Relaxed structures from a DFT study of Li on Ga's site next to Li on Ga's site in Ga2O3 (C2/m)

They can include metastable forms and reference structures, such as a clean host or a free molecule. Learned potentials proposed many of the starting structures, and made any amorphous part.

A periodic cell (Ga66Li2O102), relaxed in HSE06:
170
Lattice="-3.3664 -4.563 -11.2802 -1.3865 -12.168 5.6401 -10.8923 6.084 -5.6401" pbc="T T T"
Ga -13.571 1.51 -15.251
O -13.092 -4.582 -13.498
O -13.093 -1.535 -13.485
O -13.118 1.507 -13.476
Ga -10.212 -3.041 -12.937
Ga -10.2 -0.007 -12.937
O -9.205 -4.553 -12.662
O -9.211 -1.524 -12.648
Ga -13.427 -6.114 -12.346
Ga -13.408 -3.067 -12.321
Ga -13.419 -0.016 -12.316
O -11.559 -6.101 -11.7
O -5.407 -4.564 -11.652
O -11.543 -3.041 -11.626
O -11.542 -0.004 -11.637
O -13.6 -7.612 -10.941
O -7.467 -6.083 -10.91
O -13.588 -4.568 -10.92
O -7.459 -3.042 -10.91
O -13.582 -1.534 -10.893
Ga -11.726 -10.617 -10.216
Ga -11.733 -7.551 -10.189
Ga -5.578 -6.091 -10.237
Ga -11.724 -4.627 -10.179
Ga -5.573 -3.053 -10.239
Ga -11.697 -1.54 -10.223
Ga -11.712 1.524 -10.232
O -9.801 -7.612 -9.929
O -3.669 -6.094 -9.899
O -9.798 -4.557 -9.935
O -9.787 -1.527 -9.906
O -9.783 1.521 -9.934
Ga -8.823 -9.115 -9.617
Ga -8.848 -6.086 -9.636
Ga -8.813 -3.056 -9.621
Ga -8.806 -0.006 -9.63
O -12.061 -12.149 -9.064
O -5.916 -7.613 -9.07
O -11.973 -6.087 -9.057
O -5.924 -4.576 -9.072
O -5.923 -1.53 -9.083
O -12.029 -0.001 -9.071
O -11.918 3.108 -9.109
O -11.993 -9.081 -9.011
O -11.986 -3.077 -9.021
O -8.351 -12.157 -7.851
O -8.371 0.001 -7.85
O -8.478 -9.061 -7.81
O -8.525 -6.084 -7.835
O -8.482 -3.108 -7.812
Ga -5.425 -10.66 -7.3
Ga -5.392 -7.627 -7.311
Ga -5.415 -4.578 -7.311
Ga -5.445 -1.516 -7.312
Ga -11.594 0.006 -7.291
Ga -11.586 3.056 -7.301
Ga -11.644 -9.156 -7.241
Li -11.72 -6.087 -7.226
Ga -11.654 -3.012 -7.243
O -4.448 -12.181 -7.024
O -10.608 -10.648 -6.985
O -4.421 -9.151 -7.025
O -4.433 -6.096 -7.012
O -4.47 -3.042 -7.023
O -10.617 -1.521 -6.988
O -10.613 1.527 -7.015
O -10.602 4.558 -6.986
Ga -8.684 -13.683 -6.687
Ga -8.678 -10.638 -6.687
Ga -2.587 -3.056 -6.696
Ga -8.687 -1.524 -6.69
Ga -8.703 1.541 -6.699
Ga -8.579 -7.561 -6.589
Ga -8.591 -4.608 -6.589
O -10.732 -4.484 -6.352
O -10.725 -7.684 -6.347
O -6.795 -13.689 -6.02
O -6.779 -10.663 -6.024
O -13.011 -9.159 -6.015
O -6.717 -7.659 -6.018
O -13.082 -6.081 -5.963
O -6.73 -4.524 -6.01
O -6.794 -1.504 -6.03
O -6.818 1.535 -6.028
O -8.843 -12.169 -5.281
O -8.765 -9.162 -5.262
O -8.705 -6.087 -5.318
O -2.713 -4.58 -5.251
O -8.775 -3.009 -5.266
O -2.778 -1.559 -5.272
O -8.858 0.004 -5.284
O -8.857 3.041 -5.295
O -11.054 -7.684 -4.929
O -11.061 -4.484 -4.934
Ga -13.196 -7.56 -4.693
Ga -6.95 -12.177 -4.604
Ga -6.901 -9.142 -4.589
Ga -6.921 -3.028 -4.585
Ga -6.981 0.016 -4.605
Ga -6.992 3.067 -4.6
Ga -6.964 -6.078 -4.529
O -5.058 -15.224 -4.269
O -5.039 -12.18 -4.284
O -5.012 -9.138 -4.28
O -5.046 -6.086 -4.268
O -5.038 -3.042 -4.259
O -11.178 -1.52 -4.296
O -5.075 0.013 -4.27
O -11.189 1.525 -4.273
Li -10.066 -6.081 -4.055
Ga -4.05 -13.707 -4.012
Ga -4.038 -10.665 -3.993
Ga -10.132 -9.156 -4.038
Ga -4.055 -7.602 -3.98
Ga -4.063 -4.568 -3.97
Ga -10.143 -3.012 -4.041
Ga -4.092 -1.506 -3.97
Ga -10.2 0.007 -3.985
Ga -10.188 3.041 -3.984
O -7.277 -10.661 -3.44
O -7.257 -7.629 -3.429
O -7.262 -4.536 -3.414
O -7.282 -1.506 -3.445
O -7.307 1.535 -3.437
O -9.801 -9.091 -2.261
O -9.793 -3.087 -2.27
O -3.632 -13.716 -2.228
O -3.637 -10.623 -2.212
O -3.618 -7.591 -2.202
O -9.813 -6.081 -2.224
O -3.585 -4.554 -2.199
O -3.584 -1.507 -2.209
O -3.591 1.53 -2.212
Ga -6.839 -10.649 -1.661
Ga -6.829 -1.51 -1.67
Ga -6.856 -7.587 -1.648
Ga -6.844 -4.545 -1.63
O -5.848 -12.166 -1.374
O -5.882 -9.114 -1.361
O -5.855 -6.072 -1.358
O -11.985 -4.556 -1.352
O -5.836 -3.028 -1.373
Ga -3.93 -12.174 -1.112
Ga -3.993 -9.11 -1.052
Ga -10.062 -7.541 -1.102
Ga -10.054 -4.617 -1.093
Ga -3.944 -6.074 -1.037
Ga -3.935 -3.031 -1.043
Ga -3.929 0.007 -1.045
O -2.129 -9.09 -0.379
O -8.198 -7.6 -0.361
O -2.051 -6.083 -0.36
O -2.048 -3.041 -0.371
O -8.186 -4.556 -0.34
O -4.177 -10.593 0.377
O -4.115 -7.589 0.383
O -10.227 -6.067 0.419
O -4.099 -4.563 0.378
Ga -2.316 -10.691 0.948
Ga -2.216 -7.613 1.045
Ga -2.21 -4.569 1.046
O -6.473 -9.101 1.383
O -6.446 -6.071 1.383
Ga -5.502 -10.624 1.67
Ga -5.469 -7.592 1.659
O -2.369 -12.168 2.193
O -2.417 -9.191 2.169
O -2.543 -6.095 2.21
Ga -2.046 -12.165 3.995
Ga -2.071 -9.137 3.976

A periodic cell (Ga66Li2O102, charge -1, net moment 1 μB), relaxed in HSE06:
170
Lattice="-3.3664 -4.563 -11.2802 -1.3865 -12.168 5.6401 -10.8923 6.084 -5.6401" pbc="T T T"
Ga -13.576 1.507 -15.249
O -13.088 -4.577 -13.499
O -13.103 -1.529 -13.488
O -13.128 1.505 -13.474
Ga -10.208 -3.04 -12.937
Ga -10.203 -0.007 -12.932
O -9.207 -4.554 -12.653
O -9.21 -1.522 -12.645
Ga -13.42 -6.111 -12.345
Ga -13.408 -3.065 -12.325
Ga -13.438 -0.014 -12.313
O -11.553 -6.091 -11.689
O -5.408 -4.567 -11.649
O -11.544 -3.032 -11.637
O -11.55 -0.003 -11.639
O -13.604 -7.619 -10.935
O -7.469 -6.085 -10.911
O -13.589 -4.565 -10.928
O -7.458 -3.041 -10.91
O -13.596 -1.524 -10.905
Ga -11.723 -10.617 -10.211
Ga -11.737 -7.551 -10.186
Ga -5.579 -6.092 -10.238
Ga -11.725 -4.619 -10.161
Ga -5.573 -3.052 -10.236
Ga -11.704 -1.54 -10.224
Ga -11.717 1.523 -10.234
O -9.803 -7.606 -9.914
O -3.668 -6.099 -9.907
O -9.793 -4.55 -9.913
O -9.788 -1.525 -9.909
O -9.784 1.521 -9.929
Ga -8.824 -9.112 -9.613
Ga -8.841 -6.083 -9.623
Ga -8.802 -3.046 -9.605
Ga -8.807 -0.005 -9.622
O -12.051 -12.154 -9.062
O -5.907 -7.619 -9.077
O -12.003 -6.093 -9.065
O -5.92 -4.578 -9.078
O -5.91 -1.525 -9.082
O -12.034 0.003 -9.074
O -11.924 3.101 -9.108
O -11.992 -9.085 -9.005
O -12.018 -3.053 -9.045
O -8.359 -12.154 -7.844
O -8.479 -9.065 -7.806
O -8.434 -6.103 -7.846
O -8.386 -3.072 -7.823
O -8.361 0.007 -7.847
Ga -5.424 -10.662 -7.306
Ga -5.399 -7.628 -7.314
Ga -5.467 -4.578 -7.3
Ga -11.594 -3.064 -7.262
Ga -5.45 -1.515 -7.305
Ga -11.591 -0.007 -7.295
Ga -11.583 3.053 -7.302
Ga -11.652 -9.153 -7.232
Li -11.69 -6.049 -7.222
O -4.448 -12.182 -7.023
O -10.614 -10.648 -6.98
O -4.422 -9.151 -7.03
O -4.456 -6.088 -7.015
O -4.491 -3.053 -7.022
O -10.606 -1.521 -7.005
O -10.612 1.523 -7.016
O -10.599 4.559 -6.994
Ga -8.684 -13.684 -6.684
Ga -8.683 -10.638 -6.679
O -10.63 -4.536 -6.729
Ga -2.606 -3.059 -6.69
Ga -8.689 -1.53 -6.683
Ga -8.699 1.538 -6.696
Ga -8.575 -7.557 -6.591
Ga -8.691 -4.606 -6.606
O -10.725 -7.699 -6.341
O -6.795 -13.688 -6.015
O -6.776 -10.669 -6.025
O -13.023 -9.172 -6.013
O -6.715 -7.675 -6.015
O -13.072 -6.105 -5.956
O -6.774 -4.527 -5.998
O -6.793 -1.493 -6.017
O -6.807 1.539 -6.027
O -8.843 -12.169 -5.275
O -8.763 -9.175 -5.256
O -8.722 -6.107 -5.319
O -8.813 -3.003 -5.253
O -2.793 -1.579 -5.27
O -8.853 0.013 -5.282
O -8.851 3.042 -5.295
O -2.728 -4.584 -5.249
O -11.06 -7.699 -4.925
Ga -13.21 -7.56 -4.685
Ga -6.944 -12.176 -4.604
Ga -6.898 -9.142 -4.589
O -11.167 -4.539 -4.553
Ga -6.959 -3.035 -4.588
Ga -6.971 0.017 -4.604
Ga -6.973 3.064 -4.602
Ga -6.99 -6.071 -4.537
O -5.057 -15.225 -4.273
O -5.033 -12.179 -4.283
O -5.008 -9.141 -4.281
O -5.063 -6.087 -4.269
O -5.062 -3.044 -4.257
O -11.187 -1.523 -4.28
O -5.061 0.024 -4.266
O -11.183 1.517 -4.276
Ga -4.049 -13.708 -4.005
Ga -4.029 -10.666 -3.994
Ga -10.132 -9.154 -4.035
Ga -4.062 -7.6 -3.982
Li -10.1 -6.046 -4.047
Ga -4.083 -4.567 -3.971
Ga -10.201 -3.067 -4.019
Ga -4.106 -1.512 -3.969
Ga -10.197 -0.009 -3.987
Ga -10.187 3.035 -3.989
O -7.265 -10.661 -3.435
O -7.252 -7.632 -3.427
O -7.277 -4.539 -3.405
O -7.273 -1.5 -3.442
O -7.3 1.538 -3.437
O -9.799 -9.092 -2.257
O -3.646 -13.722 -2.219
O -3.627 -10.63 -2.216
O -3.623 -7.588 -2.205
O -9.784 -6.085 -2.201
O -3.597 -4.554 -2.201
O -9.76 -3.065 -2.244
O -3.601 -1.515 -2.206
O -3.596 1.528 -2.204
Ga -6.822 -10.648 -1.657
Ga -6.833 -1.511 -1.666
Ga -6.844 -7.594 -1.647
Ga -6.853 -4.548 -1.626
O -5.841 -12.17 -1.367
O -5.861 -9.117 -1.359
O -5.858 -6.071 -1.354
O -11.991 -4.554 -1.369
O -5.845 -3.032 -1.364
Ga -3.913 -12.168 -1.096
Ga -10.057 -7.542 -1.092
Ga -10.054 -4.606 -1.101
Ga -3.955 -9.119 -1.047
Ga -3.944 -6.078 -1.038
Ga -3.942 -3.035 -1.039
Ga -3.93 0.005 -1.044
O -2.091 -9.086 -0.389
O -8.184 -7.609 -0.353
O -2.05 -6.075 -0.365
O -2.048 -3.043 -0.376
O -8.183 -4.557 -0.325
O -4.136 -10.598 0.369
O -4.11 -7.581 0.373
O -10.226 -6.074 0.428
O -4.101 -4.559 0.379
Ga -2.218 -10.692 0.969
Ga -2.21 -7.624 1.041
Ga -2.204 -4.574 1.04
O -6.45 -9.108 1.386
O -6.439 -6.073 1.388
Ga -5.455 -10.626 1.662
Ga -5.454 -7.594 1.66
O -2.461 -12.191 2.21
O -2.511 -9.159 2.184
O -2.548 -6.091 2.206
Ga -2.054 -12.167 3.986
Ga -2.082 -9.132 3.964

A periodic cell (Ga66Li2O102, charge -3, net moment 1 μB), relaxed in HSE06:
170
Lattice="-3.3664 -4.563 -11.2802 -1.3865 -12.168 5.6401 -10.8923 6.084 -5.6401" pbc="T T T"
Ga -13.553 1.514 -15.255
O -13.16 -4.549 -13.497
O -13.139 -1.525 -13.488
O -13.166 1.495 -13.468
Ga -10.202 0.036 -12.951
Ga -10.195 -3.023 -12.944
O -9.195 -4.537 -12.658
O -9.212 -1.499 -12.652
Ga -13.405 -6.115 -12.298
Ga -13.463 -3.051 -12.33
Ga -13.471 -0.01 -12.316
O -11.565 -5.908 -11.722
O -11.554 -2.996 -11.668
O -11.556 0 -11.655
O -5.406 -4.561 -11.636
O -13.665 -7.592 -11.003
O -7.46 -6.073 -10.913
O -13.627 -4.531 -10.91
O -7.451 -3.031 -10.909
O -13.622 -1.515 -10.92
Ga -11.687 -4.558 -10.288
Ga -11.716 1.538 -10.259
Ga -11.732 -10.576 -10.2
Li -11.731 -7.671 -10.158
Ga -5.583 -6.083 -10.234
Ga -5.554 -3.038 -10.232
Ga -11.706 -1.517 -10.242
O -9.77 -7.598 -9.877
O -3.672 -6.088 -9.903
O -9.773 -4.562 -9.908
O -9.781 -1.522 -9.916
O -9.803 1.511 -9.9
Ga -8.828 -9.096 -9.599
Ga -8.822 -6.11 -9.586
Ga -8.795 -3.045 -9.604
Ga -8.802 0 -9.62
O -12.052 -12.179 -9.08
O -5.909 -7.614 -9.086
O -5.902 -4.558 -9.077
O -12.028 -3.024 -9.101
O -5.889 -1.515 -9.072
O -12.047 0.005 -9.09
O -12.061 3.043 -9.085
O -12.187 -9.234 -9.006
O -12.041 -5.962 -9.026
O -8.28 -3.016 -7.85
O -8.336 -12.17 -7.839
O -8.273 -9.153 -7.839
O -8.245 -6.075 -7.839
O -8.352 0.006 -7.842
Ga -5.456 -10.659 -7.313
Ga -11.567 -9.056 -7.331
Ga -5.502 -7.611 -7.299
Ga -5.476 -4.563 -7.294
Ga -11.545 -3.129 -7.319
Ga -5.426 -1.514 -7.296
Ga -11.587 -0.029 -7.316
Ga -11.605 3.029 -7.316
Li -11.55 -6.084 -7.142
O -4.459 -12.168 -7.041
O -10.589 -10.638 -6.988
O -4.495 -9.122 -7.014
O -10.549 -7.632 -6.96
O -4.504 -6.096 -7.004
O -10.525 -4.546 -6.979
O -4.473 -3.052 -7.006
O -10.594 -1.538 -7.034
O -10.615 1.507 -7.019
O -10.615 4.538 -6.99
Ga -8.682 -13.683 -6.678
Ga -8.691 -10.637 -6.682
Ga -8.733 -7.598 -6.718
Ga -8.712 -4.568 -6.705
Ga -2.541 -3.041 -6.696
Ga -8.686 -1.527 -6.685
Ga -8.695 1.524 -6.682
O -6.781 -13.695 -6.009
O -6.785 -10.668 -5.996
O -12.947 -9.141 -6.003
O -6.82 -7.616 -5.987
O -6.806 -4.548 -5.99
O -6.78 -1.494 -6.007
O -6.788 1.517 -6.006
O -13.011 -6.088 -5.905
O -8.835 -12.18 -5.264
O -2.729 -4.585 -5.269
O -8.824 -2.997 -5.257
O -2.749 -1.568 -5.278
O -8.853 0.009 -5.275
O -8.861 3.018 -5.272
O -8.832 -9.172 -5.237
O -8.833 -6.082 -5.248
Ga -6.937 -12.169 -4.597
Ga -6.975 -9.123 -4.585
Ga -13.109 -7.577 -4.63
Ga -6.983 -6.08 -4.582
Ga -6.964 -3.038 -4.579
Ga -6.948 0.006 -4.599
Ga -6.959 3.06 -4.601
O -5.037 -15.217 -4.259
O -5.034 -12.177 -4.267
O -5.06 -9.117 -4.268
O -5.058 -6.083 -4.268
O -5.052 -3.041 -4.263
O -11.181 -1.528 -4.297
O -5.033 0.013 -4.26
O -11.197 1.519 -4.29
O -11.205 -7.616 -4.229
O -11.196 -4.56 -4.248
Ga -4.005 -13.702 -4.018
Ga -4.076 -10.641 -3.987
Ga -10.208 -9.127 -3.988
Ga -4.068 -7.6 -3.98
Ga -10.215 -6.089 -4.007
Ga -4.069 -4.562 -3.975
Ga -10.193 -3.05 -3.993
Ga -4.061 -1.521 -3.974
Ga -10.21 -0.003 -3.988
Ga -10.211 3.039 -3.987
O -7.27 -10.657 -3.42
O -7.293 -7.606 -3.417
O -7.278 -4.558 -3.421
O -7.262 -1.502 -3.436
O -7.285 1.528 -3.44
O -3.623 -13.693 -2.22
O -3.607 -10.642 -2.219
O -9.754 -9.135 -2.205
O -3.606 -7.6 -2.21
O -9.779 -6.094 -2.223
O -3.607 -4.558 -2.203
O -9.701 -3.04 -2.235
O -3.614 -1.524 -2.197
O -3.599 1.53 -2.195
Ga -6.812 -10.651 -1.645
Ga -6.843 -7.601 -1.641
Ga -6.863 -4.567 -1.627
Ga -6.844 -1.498 -1.642
O -5.82 -12.166 -1.356
O -5.842 -9.119 -1.369
O -5.839 -6.087 -1.374
O -11.979 -4.574 -1.372
O -5.865 -3.037 -1.374
Ga -3.869 -12.174 -1.054
Ga -10.075 -7.592 -1.053
Ga -3.921 -9.13 -1.044
Ga -3.94 -6.082 -1.041
Ga -10.039 -4.54 -1.023
Ga -3.961 -3.04 -1.028
Ga -3.929 0.002 -1.036
O -2.039 -9.119 -0.39
O -8.192 -7.65 -0.369
O -2.043 -6.09 -0.382
O -8.209 -4.707 -0.41
O -2.053 -3.047 -0.371
O -4.124 -10.598 0.364
O -4.096 -7.599 0.366
O -10.267 -6.133 0.355
O -4.097 -4.573 0.362
Ga -2.21 -10.696 1.018
Ga -2.198 -7.635 1.025
Ga -2.218 -4.573 1.034
O -6.429 -9.113 1.382
O -6.425 -6.077 1.385
Ga -5.435 -10.631 1.667
Ga -5.44 -7.589 1.667
O -2.535 -9.145 2.192
O -2.528 -6.101 2.186
O -2.592 -12.179 2.252
Ga -2.068 -12.177 3.992
Ga -2.061 -9.137 3.968

A periodic cell (Ga66Li2O102), relaxed in DD-r2SCAN (26.5% exact exchange):
170
Lattice="-3.3153 -4.5262 -11.2031 -1.3831 -12.0698 5.6015 -10.7797 6.0349 -5.6015" pbc="T T T"
Ga -13.413 1.497 -15.145
O -12.938 -4.545 -13.405
O -12.938 -1.522 -13.392
O -12.961 1.494 -13.384
Ga -10.097 -3.017 -12.849
Ga -10.085 -0.007 -12.848
O -9.092 -4.517 -12.58
O -9.099 -1.513 -12.565
Ga -13.278 -6.063 -12.259
Ga -13.259 -3.041 -12.236
Ga -13.269 -0.016 -12.23
O -11.426 -6.051 -11.615
O -5.333 -4.528 -11.567
O -11.409 -0.005 -11.553
O -11.41 -3.018 -11.544
O -13.455 -7.551 -10.868
O -7.38 -6.034 -10.838
O -13.443 -4.532 -10.85
O -7.372 -3.018 -10.84
O -13.437 -1.522 -10.822
Ga -5.511 -6.042 -10.165
Ga -5.505 -3.028 -10.168
Ga -11.57 -1.527 -10.154
Ga -11.583 1.512 -10.161
Ga -11.598 -10.533 -10.147
Ga -11.604 -7.492 -10.121
Ga -11.595 -4.588 -10.114
O -9.693 -7.552 -9.862
O -9.689 -4.52 -9.869
O -9.673 1.513 -9.863
O -3.621 -6.045 -9.826
O -9.679 -1.513 -9.837
Ga -8.717 -9.043 -9.551
Ga -8.743 -6.038 -9.57
Ga -8.708 -3.03 -9.555
Ga -8.701 -0.004 -9.563
O -11.937 -12.052 -9
O -11.871 -9.009 -8.952
O -5.855 -7.552 -9.005
O -11.854 -6.038 -8.996
O -5.863 -4.539 -9.008
O -11.864 -3.052 -8.962
O -5.861 -1.518 -9.018
O -11.906 -0.001 -9.008
O -11.793 3.084 -9.045
O -8.25 -12.06 -7.798
O -8.38 -8.987 -7.757
O -8.431 -6.035 -7.78
O -8.385 -3.085 -7.759
O -8.272 0 -7.796
Ga -5.335 -7.564 -7.259
Ga -5.359 -4.541 -7.26
Ga -5.384 -1.504 -7.261
Ga -5.366 -10.573 -7.25
Ga -11.525 -9.079 -7.194
Li -11.59 -6.039 -7.179
Ga -11.536 -2.993 -7.198
Ga -11.477 0.003 -7.241
Ga -11.469 3.029 -7.249
O -4.393 -12.082 -6.977
O -4.366 -9.076 -6.978
O -4.377 -6.047 -6.965
O -4.414 -3.019 -6.976
O -10.499 1.512 -6.968
O -10.494 -10.561 -6.939
O -10.504 -1.513 -6.941
O -10.489 4.519 -6.936
Ga -8.608 1.527 -6.651
Ga -8.589 -13.574 -6.641
Ga -8.584 -10.553 -6.64
Ga -2.549 -3.032 -6.647
Ga -8.594 -1.512 -6.643
Ga -8.494 -7.501 -6.54
Ga -8.507 -4.571 -6.54
O -10.611 -7.621 -6.306
O -10.618 -4.45 -6.311
O -6.718 -13.578 -5.973
O -6.703 -10.576 -5.979
O -12.873 -9.086 -5.971
O -6.645 -7.594 -5.973
O -6.658 -4.49 -5.964
O -6.718 -1.493 -5.985
O -6.74 1.521 -5.982
O -12.939 -6.033 -5.923
O -8.621 -6.038 -5.279
O -8.768 0.004 -5.251
O -8.767 3.017 -5.26
O -8.753 -12.07 -5.249
O -8.677 -9.088 -5.228
O -2.68 -4.543 -5.218
O -8.687 -2.985 -5.232
O -2.74 -1.545 -5.238
O -10.943 -7.62 -4.892
O -10.95 -4.45 -4.896
Ga -13.054 -7.499 -4.662
Ga -6.879 -12.079 -4.572
Ga -6.831 -9.069 -4.558
Ga -6.849 -3.004 -4.555
Ga -6.908 0.015 -4.574
Ga -6.918 3.04 -4.568
Ga -6.895 -6.03 -4.497
O -4.986 -12.083 -4.251
O -11.066 -1.51 -4.263
O -5.006 -15.102 -4.235
O -4.959 -9.065 -4.249
O -4.994 -6.037 -4.235
O -4.983 -3.017 -4.227
O -5.02 0.011 -4.237
O -11.078 1.512 -4.239
Ga -4 -13.597 -3.982
Ga -3.988 -10.58 -3.965
Ga -10.024 -9.077 -4.005
Ga -4.006 -7.542 -3.953
Li -9.97 -6.032 -4.023
Ga -10.035 -2.991 -4.008
Ga -10.092 0.006 -3.957
Ga -10.08 3.017 -3.955
Ga -4.014 -4.532 -3.942
Ga -4.039 -1.494 -3.943
O -7.21 -10.576 -3.414
O -7.188 -7.569 -3.404
O -7.192 -4.498 -3.389
O -7.216 -1.495 -3.42
O -7.24 1.521 -3.412
O -9.69 -3.061 -2.251
O -3.589 -13.608 -2.212
O -3.593 -10.536 -2.197
O -9.696 -9.019 -2.241
O -3.571 -7.53 -2.187
O -9.707 -6.033 -2.206
O -3.537 -4.518 -2.184
O -3.535 -1.496 -2.194
O -3.542 1.516 -2.197
Ga -6.764 -1.498 -1.659
Ga -6.775 -10.563 -1.648
Ga -6.793 -7.525 -1.636
Ga -6.781 -4.508 -1.619
O -5.786 -12.068 -1.366
O -5.822 -9.04 -1.352
O -5.795 -6.023 -1.35
O -5.774 -3.004 -1.366
O -11.868 -4.519 -1.341
Ga -3.885 -12.076 -1.104
Ga -9.965 -7.482 -1.089
Ga -9.956 -4.578 -1.082
Ga -3.95 -9.037 -1.043
Ga -3.902 -6.026 -1.029
Ga -3.893 -3.008 -1.035
Ga -3.887 0.007 -1.037
O -2.104 -9.017 -0.373
O -8.117 -7.539 -0.353
O -2.028 -6.035 -0.353
O -2.025 -3.018 -0.363
O -8.106 -4.52 -0.335
O -4.135 -10.511 0.372
O -4.078 -7.529 0.378
O -10.135 -6.019 0.412
O -4.063 -4.527 0.372
Ga -2.286 -10.605 0.939
Ga -2.197 -7.552 1.039
Ga -2.192 -4.532 1.04
O -6.415 -9.03 1.377
O -6.388 -6.023 1.376
Ga -5.415 -7.533 1.648
Ga -5.445 -10.541 1.658
O -2.349 -12.07 2.179
O -2.4 -9.119 2.156
O -2.531 -6.045 2.197
Ga -2.063 -9.063 3.95
Ga -2.038 -12.068 3.969

A periodic cell (Ga66Li2O102, charge -1, net moment 1 μB), relaxed in DD-r2SCAN (26.5% exact exchange):
170
Lattice="-3.3153 -4.5262 -11.2031 -1.3831 -12.0698 5.6015 -10.7797 6.0349 -5.6015" pbc="T T T"
Ga -13.417 1.495 -15.145
O -12.933 -4.539 -13.407
O -12.947 -1.516 -13.395
O -12.971 1.492 -13.383
Ga -10.093 -3.016 -12.849
Ga -10.088 -0.005 -12.843
O -9.095 -4.517 -12.569
O -9.099 -1.509 -12.561
Ga -13.271 -6.061 -12.259
Ga -13.259 -3.04 -12.24
Ga -13.287 -0.013 -12.228
O -11.419 -6.041 -11.602
O -5.333 -4.53 -11.566
O -11.411 -3.008 -11.553
O -11.416 -0.003 -11.555
O -13.458 -7.558 -10.864
O -13.444 -4.529 -10.858
O -7.382 -6.035 -10.839
O -7.371 -3.016 -10.839
O -13.451 -1.511 -10.834
Ga -5.51 -6.043 -10.167
Ga -5.504 -3.027 -10.166
Ga -11.577 -1.527 -10.154
Ga -11.588 1.511 -10.164
Ga -11.595 -10.533 -10.143
Ga -11.608 -7.492 -10.119
Ga -11.597 -4.58 -10.093
O -9.674 1.512 -9.859
O -9.695 -7.545 -9.845
O -3.618 -6.051 -9.835
O -9.685 -4.512 -9.843
O -9.679 -1.511 -9.838
Ga -8.735 -6.033 -9.556
Ga -8.701 -0.003 -9.556
Ga -8.718 -9.039 -9.547
Ga -8.696 -3.021 -9.539
O -11.928 -12.056 -8.999
O -5.845 -7.558 -9.013
O -11.885 -6.044 -9.004
O -5.857 -4.541 -9.015
O -11.897 -3.028 -8.984
O -5.847 -1.513 -9.018
O -11.91 0.004 -9.011
O -11.798 3.077 -9.044
O -11.871 -9.013 -8.946
O -8.259 -12.055 -7.79
O -8.381 -8.991 -7.753
O -8.336 -6.054 -7.791
O -8.286 -3.049 -7.769
O -8.261 0.006 -7.793
Ga -5.365 -10.575 -7.256
Ga -5.341 -7.566 -7.262
Ga -5.408 -4.541 -7.251
Ga -5.389 -1.504 -7.255
Ga -11.465 3.027 -7.251
Ga -11.533 -9.075 -7.186
Li -11.565 -6.003 -7.175
Ga -11.479 -3.043 -7.213
Ga -11.473 -0.009 -7.244
O -4.391 -12.083 -6.977
O -4.367 -9.076 -6.984
O -4.398 -6.039 -6.97
O -4.435 -3.03 -6.976
O -10.492 -1.513 -6.959
O -10.498 1.508 -6.969
O -10.5 -10.559 -6.934
O -10.485 4.521 -6.946
O -10.517 -4.5 -6.679
Ga -8.588 -13.574 -6.638
Ga -8.588 -10.552 -6.632
Ga -8.597 -4.569 -6.558
Ga -2.567 -3.035 -6.643
Ga -8.594 -1.519 -6.637
Ga -8.604 1.524 -6.648
Ga -8.49 -7.496 -6.542
O -10.611 -7.634 -6.301
O -6.717 -13.577 -5.97
O -6.7 -10.581 -5.98
O -12.885 -9.098 -5.969
O -6.642 -7.611 -5.969
O -6.697 -4.492 -5.953
O -6.715 -1.481 -5.971
O -6.729 1.527 -5.981
O -12.932 -6.056 -5.916
O -8.635 -6.058 -5.281
O -8.761 3.018 -5.26
O -8.752 -12.07 -5.242
O -8.674 -9.1 -5.222
O -2.694 -4.547 -5.217
O -8.721 -2.977 -5.221
O -2.755 -1.565 -5.238
O -8.763 0.013 -5.249
O -10.948 -7.634 -4.888
Ga -13.069 -7.499 -4.656
Ga -6.872 -12.078 -4.572
Ga -6.827 -9.068 -4.558
Ga -6.884 -3.009 -4.558
Ga -6.897 0.016 -4.573
Ga -6.9 3.038 -4.569
Ga -6.917 -6.023 -4.505
O -11.053 -4.502 -4.522
O -4.98 -12.081 -4.252
O -4.954 -9.069 -4.25
O -5.004 -15.102 -4.242
O -5.008 -6.038 -4.237
O -5.005 -3.018 -4.225
O -11.075 -1.513 -4.247
O -5.007 0.023 -4.233
O -11.071 1.504 -4.243
Ga -3.999 -13.598 -3.978
Ga -3.979 -10.581 -3.966
Ga -10.024 -9.075 -4.003
Ga -4.012 -7.539 -3.955
Li -9.997 -6 -4.016
Ga -10.088 -3.044 -3.989
Ga -10.088 -0.011 -3.958
Ga -10.078 3.01 -3.959
Ga -4.033 -4.53 -3.944
Ga -4.052 -1.499 -3.942
O -7.198 -10.575 -3.41
O -7.182 -7.572 -3.402
O -7.205 -4.501 -3.382
O -7.206 -1.488 -3.417
O -7.232 1.525 -3.413
O -3.602 -13.613 -2.205
O -3.584 -10.542 -2.201
O -9.695 -9.019 -2.238
O -3.577 -7.526 -2.191
O -9.676 -6.038 -2.185
O -3.549 -4.517 -2.187
O -9.654 -3.038 -2.228
O -3.553 -1.503 -2.192
O -3.548 1.515 -2.189
Ga -6.768 -1.499 -1.654
Ga -6.759 -10.562 -1.645
Ga -6.782 -7.531 -1.635
Ga -6.79 -4.511 -1.616
O -5.78 -12.072 -1.361
O -5.802 -9.042 -1.35
O -11.871 -4.517 -1.362
O -5.783 -3.007 -1.357
O -5.797 -6.021 -1.347
Ga -3.871 -12.07 -1.09
Ga -9.959 -7.483 -1.08
Ga -9.955 -4.567 -1.092
Ga -3.915 -9.044 -1.039
Ga -3.903 -6.028 -1.031
Ga -3.899 -3.01 -1.032
Ga -3.888 0.005 -1.036
O -2.069 -9.012 -0.382
O -2.027 -6.027 -0.358
O -2.025 -3.019 -0.368
O -8.103 -7.546 -0.345
O -8.102 -4.52 -0.32
O -4.098 -10.515 0.363
O -4.074 -7.521 0.368
O -10.133 -6.025 0.419
O -4.065 -4.522 0.372
Ga -2.199 -10.605 0.96
Ga -2.192 -7.562 1.034
Ga -2.186 -4.537 1.034
O -6.393 -9.036 1.38
O -6.382 -6.025 1.381
Ga -5.4 -7.533 1.649
Ga -5.4 -10.541 1.651
O -2.445 -12.093 2.194
O -2.497 -9.086 2.169
O -2.535 -6.042 2.192
Ga -2.074 -9.058 3.937
Ga -2.045 -12.068 3.959
